Relaxed structures from a DFT study of an O vacancy in amorphous In-Ga-Zn oxide (In:Ga:Zn = 2:1:2)

They can include metastable forms and reference structures, such as a clean host or a free molecule. Learned potentials proposed many of the starting structures, and made any amorphous part.

A periodic cell (Ga14In28O90Zn28, charge +2), relaxed in r2SCAN:
160
Lattice="12.712 0 0 0 12.712 0 0 0 12.712" pbc="T T T"
In 6.583 3.358 0.001
Ga 1.794 4.347 0.031
O 2.413 2.592 0.099
O 7.846 7.456 0.061
In 12.637 12.299 0.059
O 5.175 9.552 0.213
In 8.918 5.638 0.306
O 8.007 1.903 0.591
O 10.53 0.43 0.672
O 10.014 3.568 0.745
O 0.327 5.596 0.738
Zn 11.863 3.902 0.786
Zn 3.615 6.368 0.829
O 9.583 9.747 0.792
Zn 6.351 8.224 1.041
In 1.193 8.804 1.036
O 7.413 11.822 0.976
O 5.214 2.099 1.074
Zn 3.983 10.931 1.265
O 5.38 6.592 1.437
O 10.296 6.665 1.587
Ga 10.623 8.489 1.639
Zn 6.443 0.632 1.72
O 7.387 4.576 1.689
O 2.737 4.789 1.664
O 0.294 0.417 1.92
Zn 3.781 3.153 2.014
Zn 8.298 10.446 2.145
O 2.607 9.987 2.233
In 8.713 2.986 2.393
O 12.212 9.087 2.54
O 12.624 3.413 2.557
O 1.706 7.363 2.608
O 4.98 11.992 2.628
In 11.129 0.101 2.735
Ga 1.022 1.911 2.755
Ga 6.114 5.588 2.772
O 6.831 9.295 2.751
O 2.792 1.788 2.922
In 1.04 5.312 2.854
O 9.559 11.538 3.188
O 7.258 1.653 3.324
O 5.107 4.052 3.379
Zn 10.392 6.265 3.534
In 3.363 8.343 3.514
O 9.755 8.536 3.543
Ga 5.806 10.651 3.608
O 10.003 1.57 3.702
O 9.663 4.395 3.664
Zn 1.478 10.702 3.668
Zn 3.705 0.342 3.833
Ga 0.253 7.995 3.89
O 12.284 6.306 3.977
O 7.234 6.347 4.101
O 4.578 6.789 4.054
Zn 7.926 8.253 4.109
O 12.341 11.523 4.159
Ga 5.923 2.591 4.269
O 0.282 1.663 4.493
In 11.152 3.132 4.541
O 2.065 4.544 4.489
In 10.687 10.172 4.514
In 8.447 0.237 4.584
O 4.511 9.774 4.55
Zn 3.83 5.068 4.66
O 1.688 8.943 4.71
O 7.032 11.409 4.684
O 2.345 12.025 4.823
O 4.866 1.33 5.013
Ga 0.704 0.023 5.228
In 8.313 4.95 5.382
O 6.789 3.506 5.58
O 11.989 8.695 5.567
Zn 1.482 3.283 5.656
O 10.041 6.199 5.715
In 5.788 7.132 5.788
O 9.585 11.375 5.859
O 7.319 8.688 5.983
O 9.543 3.4 6.223
O 12.262 3.646 6.2
O 4.523 5.411 6.449
Ga 10.929 7.557 6.544
In 3.873 10.202 6.486
Zn 5.682 0.637 6.62
O 7.671 0.608 6.555
Zn 1.095 8.678 6.56
In 7.475 10.791 6.639
O 12.662 12.705 6.87
O 7.285 5.942 7.035
O 4.522 8.254 7.034
Zn 10.681 12.355 7.019
O 1.779 2.214 7.152
In 5.788 4 7.347
O 5.392 11.433 7.255
Zn 8.614 2.127 7.413
In 10.749 4.666 7.369
O 9.772 8.671 7.399
O 2.023 10.161 7.433
Zn 8.073 7.665 7.595
In 12.465 2.091 7.77
O 1.682 7.391 7.823
O 4.856 2.065 7.88
O 10.401 1.346 7.981
O 11.557 6.586 8.015
In 3.748 6.62 8.107
Ga 3.085 1.626 8.27
O 8.284 10.639 8.549
O 2.844 12.55 8.533
O 7.34 3.082 8.608
O 11.136 11.332 8.642
In 0.881 11.673 8.55
Ga 9.996 9.915 8.727
O 2.626 4.987 8.833
In 0.7 5.749 8.751
O 12.254 3.936 8.902
O 9.64 4.877 9.122
O 5.455 5.178 9.15
Zn 2.275 9.047 9.175
Zn 4.51 11.705 9.165
O 0.091 0.834 9.488
Zn 6.174 1.822 9.526
In 7.59 5.111 9.555
Zn 10.255 6.787 9.631
O 8.22 7.257 9.556
O 0.629 9.955 9.802
In 10.724 0.38 9.907
O 3.592 7.72 9.938
Zn 7.613 11.855 9.867
O 2.904 2.292 10.022
O 5.926 12.708 10.005
In 3.954 4.151 10.215
O 3.557 10.352 10.211
O 10.43 8.899 10.277
Zn 10.954 4.044 10.459
O 0.459 6.662 10.623
O 8.899 0.275 10.911
In 1.034 2.055 10.939
O 10.767 2.214 11.049
O 5.323 2.75 11.11
Zn 2.289 6.863 11.059
In 8.457 8.572 11.215
Ga 12.112 9.701 11.171
O 7.696 10.465 11.324
Zn 4.142 8.896 11.438
Zn 2.468 11.289 11.437
O 10.557 5.845 11.468
O 11.244 11.375 11.471
O 7.763 4.602 11.568
O 1.596 0.249 11.766
O 0.22 3.712 11.804
O 3.133 5.239 11.789
In 3.941 1.385 12.132
Ga 12.122 6.546 12.135
Zn 6.104 11.193 12.289
Ga 9.647 1.898 12.445
O 4.261 12.08 12.414
O 0.923 10.454 12.49
In 9.243 11.586 12.469
O 12.011 8.355 12.599
O 2.76 7.909 12.664

A periodic cell (Ga14In28O90Zn28, charge +2), relaxed in r2SCAN:
160
Lattice="12.712 0 0 0 12.712 0 0 0 12.712" pbc="T T T"
O 7.851 7.447 0.049
Ga 1.818 4.333 0.054
In 12.646 12.3 0.056
O 2.478 2.593 0.186
O 5.184 9.55 0.207
In 8.925 5.629 0.29
O 8.031 1.897 0.578
O 10.556 0.429 0.685
O 10.034 3.567 0.739
O 0.336 5.597 0.74
Zn 11.877 3.913 0.799
Zn 3.622 6.372 0.845
O 9.581 9.738 0.779
Zn 6.361 8.221 1.035
In 1.199 8.806 1.031
O 7.419 11.818 0.979
O 5.226 2.078 1.058
Zn 3.99 10.931 1.259
O 5.4 6.581 1.417
O 10.309 6.659 1.559
Ga 10.631 8.484 1.62
Zn 6.442 0.624 1.718
O 7.404 4.567 1.672
O 2.745 4.804 1.691
O 0.335 0.408 1.901
Zn 3.761 3.114 1.971
Zn 8.315 10.449 2.15
O 2.617 9.983 2.227
In 8.723 2.977 2.386
O 12.215 9.076 2.524
O 12.643 3.433 2.574
O 1.711 7.37 2.605
O 4.971 11.998 2.63
O 6.837 9.299 2.743
In 11.18 0.126 2.777
Ga 1.009 1.908 2.776
Ga 6.138 5.58 2.752
In 1.045 5.322 2.868
O 2.769 1.86 3.043
O 9.589 11.544 3.175
O 7.249 1.649 3.309
O 5.117 4.048 3.356
Zn 10.396 6.263 3.51
In 3.369 8.342 3.514
O 9.757 8.518 3.53
Ga 5.806 10.654 3.6
O 9.967 1.582 3.676
O 9.677 4.397 3.657
Zn 1.496 10.698 3.662
Zn 3.703 0.358 3.847
Ga 0.257 8.001 3.886
O 12.277 6.316 3.97
O 4.61 6.804 4.035
O 7.253 6.338 4.088
Zn 7.926 8.25 4.097
O 12.355 11.465 4.152
Ga 5.926 2.59 4.258
O 0.069 1.537 4.39
In 11.163 3.119 4.532
O 4.513 9.78 4.549
In 10.686 10.158 4.499
In 8.449 0.236 4.561
O 2.059 4.696 4.578
Zn 3.875 5.069 4.611
O 1.697 8.94 4.709
O 7.044 11.403 4.671
O 2.33 12.045 4.81
O 4.883 1.328 5.02
Ga 0.677 0.005 5.208
In 8.332 4.942 5.372
O 6.803 3.502 5.567
O 11.997 8.691 5.567
O 10.055 6.185 5.734
In 5.804 7.124 5.78
O 9.592 11.367 5.848
Zn 1.573 3.547 5.871
O 7.33 8.686 5.976
O 9.57 3.388 6.213
O 12.291 3.644 6.192
O 4.532 5.402 6.431
O 7.682 0.601 6.544
Ga 10.942 7.553 6.545
In 3.896 10.186 6.492
Zn 5.694 0.635 6.623
Zn 1.107 8.672 6.556
In 7.493 10.793 6.63
O 12.671 12.704 6.865
O 7.295 5.936 7.028
O 4.539 8.24 7.031
Zn 10.683 12.343 7.013
O 1.791 2.244 7.158
In 5.799 3.998 7.333
O 5.405 11.429 7.255
Zn 8.623 2.121 7.398
In 10.765 4.667 7.359
O 9.781 8.665 7.398
O 2.04 10.155 7.429
Zn 8.083 7.661 7.589
In 12.462 2.078 7.745
O 1.691 7.386 7.825
O 4.859 2.07 7.883
O 10.405 1.335 7.976
O 11.57 6.585 8.021
In 3.756 6.609 8.097
Ga 3.092 1.631 8.281
O 8.297 10.645 8.543
In 0.892 11.663 8.539
O 2.85 12.557 8.533
O 7.35 3.082 8.592
O 11.149 11.324 8.632
Ga 10.004 9.911 8.723
O 2.63 4.96 8.798
In 0.706 5.751 8.767
O 12.265 3.924 8.902
O 9.644 4.87 9.107
O 5.458 5.179 9.138
Zn 2.281 9.036 9.173
Zn 4.519 11.703 9.16
O 0.098 0.824 9.465
Zn 6.188 1.824 9.517
In 7.594 5.113 9.544
Zn 10.26 6.784 9.627
O 8.229 7.256 9.553
O 0.637 9.95 9.793
In 10.734 0.367 9.9
O 3.597 7.706 9.936
Zn 7.625 11.857 9.868
O 2.903 2.292 10.043
O 5.936 12.711 9.996
In 3.96 4.156 10.21
O 3.562 10.348 10.202
O 10.439 8.898 10.273
Zn 10.937 4.033 10.441
O 0.475 6.659 10.632
O 8.915 0.277 10.912
In 1.01 2.05 10.915
O 10.807 2.203 11.051
O 5.332 2.751 11.096
Zn 2.302 6.859 11.075
In 8.471 8.577 11.217
Ga 12.121 9.701 11.164
O 7.709 10.471 11.323
Zn 4.149 8.894 11.431
Zn 2.477 11.293 11.431
O 10.572 5.832 11.453
O 11.253 11.376 11.464
O 7.774 4.589 11.552
O 1.607 0.265 11.758
O 0.262 3.692 11.833
O 3.141 5.228 11.793
In 3.944 1.38 12.103
Ga 12.127 6.54 12.138
Zn 6.115 11.188 12.29
O 4.266 12.074 12.402
Ga 9.681 1.893 12.451
O 0.935 10.456 12.478
In 9.256 11.595 12.48
O 12.019 8.354 12.589
In 6.597 3.34 12.702
O 2.774 7.91 12.668

A periodic cell (Ga14In28O90Zn28, charge +2), relaxed in HSE06:
160
Lattice="12.712 0 0 0 12.712 0 0 0 12.712" pbc="T T T"
O 2.472 2.588 0.05
Ga 1.816 4.332 0.018
O 7.869 7.473 0.049
In 12.646 12.271 0.074
O 5.184 9.55 0.203
In 8.933 5.657 0.296
O 8.033 1.913 0.586
O 10.529 0.416 0.667
O 0.342 5.589 0.712
O 10.035 3.567 0.758
Zn 11.888 3.898 0.778
Zn 3.631 6.359 0.825
O 9.616 9.783 0.825
Zn 6.36 8.224 1.041
In 1.209 8.787 1.024
O 7.432 11.833 0.957
O 5.254 2.117 1.083
Zn 4.009 10.919 1.276
O 5.388 6.598 1.464
O 2.742 4.777 1.646
O 10.271 6.683 1.604
Zn 6.467 0.631 1.734
O 7.41 4.576 1.677
Ga 10.608 8.502 1.676
O 0.262 0.417 1.92
Zn 3.792 3.152 2.027
Zn 8.305 10.468 2.147
O 2.618 9.968 2.227
In 8.724 2.99 2.387
O 12.657 3.417 2.54
O 12.232 9.065 2.512
O 1.724 7.355 2.602
O 4.996 11.983 2.636
In 11.105 0.099 2.726
Ga 1.012 1.901 2.754
In 1.061 5.306 2.841
Ga 6.144 5.572 2.761
O 6.836 9.314 2.757
O 2.781 1.777 2.885
O 9.54 11.565 3.218
O 7.279 1.666 3.327
O 5.126 4.058 3.38
Zn 10.42 6.218 3.525
In 3.353 8.348 3.531
O 9.755 8.586 3.547
Ga 5.806 10.648 3.631
O 10.005 1.565 3.707
O 9.665 4.369 3.675
Zn 1.481 10.698 3.657
Zn 3.703 0.354 3.828
Ga 0.252 7.991 3.87
O 12.306 6.3 3.954
O 7.24 6.34 4.095
O 4.567 6.817 4.09
Zn 7.927 8.252 4.102
O 12.31 11.523 4.15
Ga 5.943 2.6 4.271
O 0.265 1.668 4.488
O 2.081 4.535 4.473
In 10.677 10.189 4.536
In 8.443 0.237 4.592
In 11.125 3.109 4.568
O 4.491 9.791 4.561
Zn 3.837 5.083 4.668
O 1.671 8.939 4.694
O 7.024 11.418 4.707
O 2.305 12.058 4.769
O 4.887 1.331 4.994
Ga 0.673 0.02 5.209
In 8.319 4.957 5.386
Zn 1.453 3.28 5.628
O 6.792 3.525 5.58
O 11.983 8.693 5.558
O 10.05 6.196 5.696
In 5.801 7.109 5.792
O 9.584 11.37 5.88
O 7.314 8.685 5.976
O 9.545 3.42 6.234
O 12.248 3.63 6.197
O 7.69 0.629 6.542
O 4.53 5.403 6.466
Ga 10.931 7.551 6.531
Zn 1.101 8.692 6.549
In 3.93 10.152 6.522
Zn 5.698 0.629 6.602
In 7.484 10.772 6.635
O 12.677 12.693 6.87
O 7.287 5.949 7.016
Zn 10.69 12.356 7.036
O 1.777 2.233 7.146
O 4.566 8.228 7.056
In 5.802 4 7.349
O 5.41 11.421 7.254
Zn 8.63 2.134 7.421
In 10.758 4.669 7.369
O 9.781 8.649 7.41
O 2.063 10.16 7.422
Zn 8.068 7.669 7.595
In 12.481 2.097 7.779
O 1.686 7.377 7.789
O 4.867 2.068 7.86
O 10.428 1.356 7.984
O 11.564 6.576 7.993
In 3.739 6.618 8.099
Ga 3.094 1.64 8.244
O 8.268 10.597 8.537
In 0.912 11.688 8.539
O 2.852 12.569 8.525
O 7.349 3.087 8.609
In 0.708 5.754 8.734
Ga 9.993 9.91 8.723
O 11.115 11.335 8.656
O 12.256 3.951 8.881
O 2.634 5.012 8.859
O 9.641 4.886 9.112
O 5.477 5.151 9.158
Zn 2.278 9.061 9.171
Zn 4.513 11.72 9.168
O 0.106 0.844 9.485
Zn 6.167 1.827 9.519
In 7.599 5.096 9.564
Zn 10.26 6.788 9.623
O 8.21 7.239 9.552
O 0.63 9.981 9.783
In 10.748 0.387 9.908
O 3.585 7.731 9.915
Zn 7.626 11.833 9.859
O 2.926 2.308 9.986
O 5.948 12.707 9.986
In 3.967 4.147 10.214
O 3.559 10.366 10.218
O 10.418 8.894 10.271
Zn 10.956 4.039 10.441
O 0.483 6.643 10.601
O 8.93 0.226 10.881
In 1.094 2.039 10.935
O 10.741 2.217 11.04
Zn 2.316 6.838 11.046
O 5.343 2.751 11.12
In 8.439 8.559 11.178
Ga 12.13 9.704 11.165
O 7.709 10.445 11.324
Zn 4.134 8.898 11.429
O 10.577 5.841 11.469
Zn 2.482 11.306 11.454
O 11.267 11.365 11.486
O 7.77 4.623 11.576
O 1.567 0.24 11.772
O 0.255 3.669 11.808
O 3.158 5.226 11.785
Ga 12.149 6.546 12.109
In 4.01 1.393 12.164
Zn 6.122 11.181 12.297
In 9.259 11.572 12.449
O 4.271 12.094 12.425
Ga 9.682 1.904 12.471
O 0.947 10.446 12.498
O 12.05 8.349 12.563
In 6.619 3.354 12.707
O 2.77 7.895 12.652

A periodic cell (Ga14In28O90Zn28, charge +2), relaxed in r2SCAN:
160
Lattice="12.712 0 0 0 12.712 0 0 0 12.712" pbc="T T T"
In 6.44 3.523 0.011
In 8.954 5.65 0.339
O 8.101 7.543 0.328
O 7.804 2.011 0.511
O 10.081 0.542 0.705
O 9.9 3.638 0.679
O 0.275 5.629 0.679
Zn 11.77 3.78 0.794
Zn 3.761 7.301 0.809
O 5.126 1.905 0.881
O 9.735 9.919 0.979
O 7.327 11.712 0.95
Zn 6.364 8.095 1.141
In 1.173 8.998 1.062
In 1.64 12.449 1.101
O 5.345 6.334 1.184
Zn 4.091 10.763 1.476
Zn 6.501 0.602 1.626
O 2.124 3.739 1.639
O 10.446 6.689 1.619
O 0.082 0.967 1.669
O 7.325 4.552 1.728
Ga 10.52 8.516 1.761
O 4.505 8.933 1.818
Zn 3.786 2.757 1.973
O 2.173 10.667 2.145
O 2.093 7.267 2.178
Zn 8.322 10.524 2.182
In 8.69 2.961 2.327
In 11.062 0.203 2.478
O 2.612 1.227 2.55
O 12.25 9.054 2.505
Ga 1.012 2.278 2.689
O 12.356 3.632 2.697
Ga 5.997 5.564 2.718
O 5.015 11.969 2.705
In 1.039 5.402 2.754
O 6.973 9.295 2.821
O 4.978 3.884 3.206
O 9.547 11.662 3.214
O 7.231 1.613 3.259
Zn 10.463 6.178 3.528
In 3.478 8.251 3.514
O 9.588 4.414 3.645
O 9.839 8.604 3.641
Ga 5.835 10.566 3.633
O 9.999 1.62 3.676
Zn 3.691 0.207 3.881
O 4.613 6.584 3.949
Zn 1.474 10.687 3.936
O 7.204 6.361 4.031
O 12.376 6.358 3.983
Ga 0.028 8.101 3.994
O 12.345 11.673 4.066
Ga 5.899 2.542 4.186
Zn 7.994 8.23 4.153
O 2.033 4.431 4.318
O 0.434 1.839 4.466
In 11.123 3.181 4.515
In 10.668 10.366 4.505
In 8.438 0.286 4.578
Zn 3.81 4.886 4.569
O 1.666 8.807 4.57
O 4.426 9.811 4.564
O 6.982 11.454 4.728
O 4.757 1.378 4.973
O 2.318 12.059 5.006
Ga 0.681 0.176 5.195
In 8.279 4.97 5.309
O 6.712 3.558 5.443
O 11.936 8.807 5.618
Zn 1.368 3.369 5.669
O 10.031 6.272 5.659
In 5.771 7.038 5.712
O 9.541 11.447 5.883
O 7.218 8.688 5.97
O 9.485 3.467 6.25
O 12.179 3.697 6.226
O 4.442 5.295 6.342
Zn 5.649 0.65 6.537
O 7.623 0.73 6.507
Zn 1.073 8.648 6.501
In 3.905 10.157 6.531
Ga 10.784 7.673 6.574
In 7.482 10.788 6.629
O 12.612 0.064 6.842
O 4.411 8.13 6.896
O 7.208 5.918 6.956
Zn 10.648 12.359 7.088
O 1.691 2.285 7.173
In 5.777 3.97 7.266
O 1.985 10.134 7.349
O 5.376 11.466 7.252
Zn 8.625 2.146 7.426
In 10.657 4.776 7.362
O 9.578 8.735 7.416
Zn 7.872 7.704 7.641
O 4.82 2.053 7.84
In 12.393 2.153 7.834
O 1.599 7.36 7.768
In 3.615 6.458 7.929
O 11.5 6.685 7.999
O 10.38 1.35 8.051
Ga 3.026 1.681 8.24
In 0.861 11.661 8.465
O 2.787 12.6 8.535
O 7.334 3.153 8.573
O 8.2 10.864 8.552
O 11.11 11.254 8.629
O 2.476 4.894 8.751
In 0.598 5.758 8.771
Ga 9.825 9.944 8.838
O 12.067 4.003 8.921
O 5.298 5.11 9.052
O 9.486 5.148 9.103
Zn 2.239 8.96 9.054
Zn 4.474 11.759 9.06
O 0.089 0.766 9.529
Zn 6.133 1.965 9.47
O 7.501 7.347 9.509
In 7.405 5.206 9.555
Zn 10.205 6.912 9.665
O 3.517 7.512 9.752
O 0.786 10.051 9.864
O 3.777 10.161 9.876
In 10.715 0.356 9.988
O 2.835 2.322 9.997
Zn 7.502 12.004 9.959
O 5.711 0.174 10.139
In 3.81 4.187 10.212
O 9.976 8.734 10.235
Zn 10.692 4.119 10.415
Zn 4.765 8.609 10.604
O 0.524 6.528 10.69
O 8.807 0.426 10.914
In 1.071 1.791 10.988
O 10.65 2.318 11.008
O 5.279 2.844 11.066
Zn 2.314 6.96 11.14
In 8.007 8.486 11.204
Ga 12.383 10.137 11.348
O 7.844 10.567 11.254
O 11.127 11.438 11.365
O 10.569 5.893 11.479
Zn 2.8 10.47 11.511
O 7.669 4.744 11.568
In 4.405 0.947 11.791
O 3.055 5.232 11.888
O 0.363 3.357 12.05
O 5.943 8.853 11.984
Ga 12.085 6.716 12.123
O 2.373 0.821 12.237
Ga 9.405 1.876 12.287
O 2.683 8.453 12.344
Zn 6.189 10.789 12.343
O 4.341 11.546 12.415
In 9.296 11.558 12.439
O 12.199 8.555 12.465
O 1.1 10.818 12.468
Ga 1.632 4.488 12.71

A periodic cell (Ga14In28O90Zn28, charge +2), relaxed in HSE06:
160
Lattice="12.712 0 0 0 12.712 0 0 0 12.712" pbc="T T T"
In 6.462 3.506 0.001
Ga 1.628 4.482 0.002
In 8.964 5.649 0.323
O 8.092 7.519 0.293
O 7.822 2.011 0.509
O 10.088 0.518 0.702
O 9.9 3.651 0.688
O 0.272 5.628 0.669
Zn 11.772 3.784 0.793
Zn 3.762 7.323 0.835
O 5.141 1.906 0.888
O 9.735 9.915 0.997
O 7.337 11.72 0.952
Zn 6.37 8.088 1.133
In 1.173 9.001 1.052
In 1.63 12.456 1.065
O 5.343 6.354 1.219
Zn 4.073 10.775 1.507
Zn 6.512 0.601 1.644
O 2.124 3.755 1.644
O 10.403 6.7 1.64
O 0.079 0.933 1.69
O 7.312 4.537 1.717
Ga 10.501 8.518 1.803
O 4.487 8.947 1.844
Zn 3.786 2.766 1.973
O 2.14 10.69 2.123
O 2.087 7.272 2.188
Zn 8.322 10.543 2.189
In 8.688 2.971 2.319
In 11.045 0.204 2.482
O 2.604 1.24 2.529
O 12.253 9.032 2.485
Ga 1.001 2.263 2.688
O 12.362 3.623 2.698
Ga 6.001 5.553 2.723
O 5.013 11.961 2.731
In 1.047 5.397 2.753
O 6.971 9.302 2.818
O 4.98 3.89 3.216
O 9.542 11.677 3.234
O 7.242 1.629 3.265
Zn 10.475 6.14 3.522
In 3.473 8.244 3.524
Ga 5.83 10.555 3.645
O 9.996 1.619 3.673
O 9.581 4.393 3.657
O 9.829 8.644 3.662
Zn 3.675 0.226 3.88
Zn 1.463 10.695 3.921
O 7.201 6.35 4.032
O 12.381 6.362 3.958
O 4.607 6.596 3.977
Ga 0.025 8.103 3.987
O 12.318 11.663 4.078
Ga 5.909 2.554 4.191
Zn 7.979 8.232 4.154
O 2.028 4.453 4.333
O 0.416 1.829 4.462
In 11.111 3.168 4.511
In 10.653 10.381 4.527
In 8.431 0.288 4.582
Zn 3.809 4.893 4.583
O 1.658 8.813 4.557
O 4.425 9.796 4.578
O 6.988 11.446 4.729
O 4.768 1.384 4.959
O 2.287 12.081 4.975
Ga 0.652 0.169 5.193
In 8.277 4.972 5.316
O 6.705 3.576 5.448
O 11.934 8.797 5.614
Zn 1.334 3.365 5.654
O 10.034 6.264 5.654
In 5.773 7.024 5.718
O 9.534 11.448 5.899
O 7.202 8.688 5.969
O 12.149 3.674 6.219
O 9.473 3.486 6.264
O 4.444 5.292 6.361
Zn 5.652 0.654 6.526
O 7.627 0.75 6.489
Zn 1.081 8.667 6.495
In 3.949 10.116 6.547
Ga 10.779 7.667 6.565
In 7.474 10.779 6.619
O 12.618 0.036 6.856
O 7.204 5.923 6.946
O 4.439 8.111 6.919
Zn 10.646 12.354 7.114
O 1.67 2.289 7.171
O 5.375 11.465 7.242
In 5.785 3.978 7.272
O 2.028 10.142 7.333
Zn 8.625 2.157 7.433
In 10.652 4.779 7.36
O 9.569 8.708 7.421
Zn 7.848 7.706 7.655
O 4.817 2.066 7.829
In 12.385 2.158 7.842
O 1.6 7.363 7.753
In 3.603 6.457 7.925
O 11.507 6.675 7.983
O 10.393 1.358 8.059
Ga 3.023 1.709 8.225
In 0.922 11.689 8.449
O 8.135 10.817 8.548
O 2.808 12.63 8.537
O 7.325 3.16 8.581
O 11.028 11.262 8.668
O 2.474 4.912 8.754
In 0.603 5.766 8.762
Ga 9.774 9.932 8.835
O 12.06 4.018 8.902
Zn 2.252 8.974 9.046
O 5.301 5.089 9.064
O 9.472 5.169 9.096
Zn 4.485 11.774 9.057
O 0.1 0.773 9.531
Zn 6.099 1.987 9.477
O 7.403 7.356 9.515
In 7.398 5.215 9.566
Zn 10.241 6.908 9.659
O 3.52 7.516 9.738
O 0.779 10.078 9.808
O 3.808 10.16 9.867
In 10.733 0.348 9.997
O 2.821 2.359 9.967
Zn 7.509 11.989 9.976
O 5.717 0.182 10.154
In 3.806 4.194 10.211
O 9.922 8.711 10.216
Zn 10.68 4.117 10.4
Zn 4.828 8.597 10.527
O 0.543 6.526 10.673
O 8.834 0.395 10.918
In 1.102 1.794 10.972
O 10.631 2.317 11.005
O 5.257 2.842 11.089
Zn 2.337 6.953 11.137
In 7.988 8.473 11.193
Ga 12.433 10.161 11.327
O 7.863 10.552 11.268
O 11.168 11.446 11.387
O 10.591 5.898 11.477
Zn 2.875 10.433 11.538
O 7.671 4.739 11.565
In 4.434 0.933 11.822
O 3.044 5.216 11.877
O 5.934 8.855 11.977
O 0.384 3.324 12.065
Ga 12.112 6.726 12.101
O 2.397 0.824 12.219
Ga 9.41 1.842 12.284
O 2.681 8.445 12.352
O 12.247 8.563 12.419
O 1.147 10.819 12.437
Zn 6.207 10.778 12.363
O 4.362 11.547 12.442
In 9.328 11.528 12.432

A periodic cell (Ga14In28O90Zn28, charge +2), relaxed in r2SCAN:
160
Lattice="12.712 0 0 0 12.712 0 0 0 12.712" pbc="T T T"
O 2.614 2.57 0.017
Ga 1.861 4.297 0.016
In 12.642 12.294 0.069
O 8.065 7.487 0.189
In 9.002 5.622 0.305
O 8.029 1.892 0.593
O 10.559 0.429 0.659
O 10.031 3.56 0.719
Zn 11.889 3.86 0.746
O 0.366 5.567 0.71
Zn 3.625 6.366 0.828
O 5.269 2.043 1.014
In 1.213 8.79 1.033
O 9.719 9.883 0.952
O 7.414 11.766 0.994
Zn 6.457 8.104 1.125
O 5.404 6.536 1.421
Zn 3.68 11.345 1.395
O 2.761 4.756 1.646
O 10.397 6.643 1.604
Ga 10.664 8.473 1.588
Zn 6.503 0.625 1.689
O 7.427 4.551 1.682
O 0.305 0.411 1.932
Zn 3.792 3.068 1.901
O 2.586 10.056 2.238
Zn 8.32 10.441 2.193
In 8.759 2.974 2.382
O 12.631 3.407 2.539
O 1.739 7.364 2.574
O 12.232 9.077 2.555
In 11.12 0.11 2.726
Ga 6.147 5.527 2.745
O 6.785 9.305 2.725
O 4.96 12.057 2.684
Ga 1.019 1.913 2.78
In 1.045 5.303 2.817
O 2.792 1.738 2.863
O 9.538 11.589 3.232
O 7.276 1.645 3.313
O 5.108 4.018 3.324
In 3.353 8.37 3.52
Zn 10.41 6.295 3.555
O 9.736 8.525 3.555
Ga 5.782 10.675 3.605
O 10.021 1.595 3.705
O 9.677 4.411 3.663
Zn 1.408 10.7 3.686
Zn 3.676 0.38 3.922
Ga 0.242 7.98 3.888
O 12.317 6.284 3.989
O 4.547 6.798 4.031
O 7.215 6.344 4.078
Zn 7.911 8.25 4.106
Ga 5.937 2.584 4.238
O 12.313 11.536 4.17
O 2.067 4.511 4.446
O 0.278 1.683 4.505
In 10.664 10.172 4.504
In 8.445 0.244 4.588
In 11.162 3.158 4.551
Zn 3.833 5.047 4.581
O 4.489 9.798 4.551
O 1.665 8.939 4.694
O 7.024 11.406 4.683
O 2.31 12.027 4.839
O 4.868 1.366 5.037
Ga 0.675 0.042 5.234
In 8.319 4.964 5.36
O 6.8 3.518 5.539
O 11.961 8.705 5.571
Zn 1.477 3.343 5.695
O 10.025 6.24 5.711
In 5.753 7.124 5.757
O 9.57 11.356 5.877
O 7.277 8.688 5.963
O 9.554 3.436 6.238
O 12.261 3.678 6.217
O 4.492 5.385 6.398
O 7.681 0.63 6.548
Zn 1.054 8.666 6.537
In 3.864 10.202 6.499
Zn 5.701 0.632 6.615
Ga 10.887 7.601 6.576
In 7.488 10.779 6.636
O 12.632 0.021 6.871
O 7.25 5.942 7.003
O 4.478 8.234 7.008
Zn 10.656 12.345 7.037
O 1.763 2.229 7.158
In 5.788 4.006 7.299
O 5.397 11.429 7.255
Zn 8.633 2.141 7.399
In 10.734 4.733 7.374
O 9.695 8.687 7.427
O 1.985 10.15 7.409
Zn 8.022 7.659 7.573
O 4.869 2.072 7.845
In 12.448 2.125 7.792
O 1.649 7.377 7.79
O 10.399 1.346 7.996
In 3.694 6.567 8.045
O 11.548 6.631 8.018
Ga 3.1 1.614 8.221
In 0.868 11.69 8.505
O 2.853 12.535 8.463
O 7.356 3.112 8.573
O 8.278 10.731 8.558
O 11.145 11.319 8.646
O 2.577 4.946 8.819
In 0.665 5.769 8.775
Ga 9.954 9.921 8.783
O 12.194 3.971 8.904
O 9.596 5.022 9.115
O 5.421 5.165 9.109
Zn 2.261 9.019 9.108
Zn 4.514 11.714 9.156
O 0.12 0.839 9.493
Zn 6.181 1.865 9.476
In 7.546 5.116 9.541
O 8.042 7.302 9.556
Zn 10.195 6.911 9.722
In 10.751 0.382 9.915
O 3.53 7.677 9.854
O 0.745 10.063 9.912
Zn 7.612 11.961 9.893
O 5.886 0.061 10.02
O 2.975 2.23 9.993
In 3.938 4.14 10.202
O 10.532 8.862 10.212
O 3.589 10.336 10.175
Zn 10.871 4.066 10.422
O 0.474 6.7 10.639
O 8.932 0.346 10.969
In 1.137 1.978 10.96
O 10.779 2.248 11.024
O 5.377 2.784 11.072
Zn 2.297 6.884 11.092
Ga 12.057 9.667 11.136
In 7.726 8.526 11.19
Zn 4.216 8.828 11.283
O 7.834 10.558 11.271
Zn 2.254 11.1 11.27
O 11.266 11.386 11.438
O 10.595 5.802 11.468
O 7.757 4.656 11.563
O 1.67 0.161 11.789
O 0.32 3.615 11.844
O 3.155 5.26 11.775
In 4.09 1.287 12.013
Ga 12.134 6.532 12.148
O 5.824 9.085 12.226
Zn 6.146 11.061 12.346
Ga 9.638 1.857 12.392
O 0.872 10.434 12.548
In 9.298 11.544 12.465
O 4.375 11.973 12.477
O 12.011 8.337 12.613
In 6.62 3.361 12.7
O 2.862 7.979 12.66
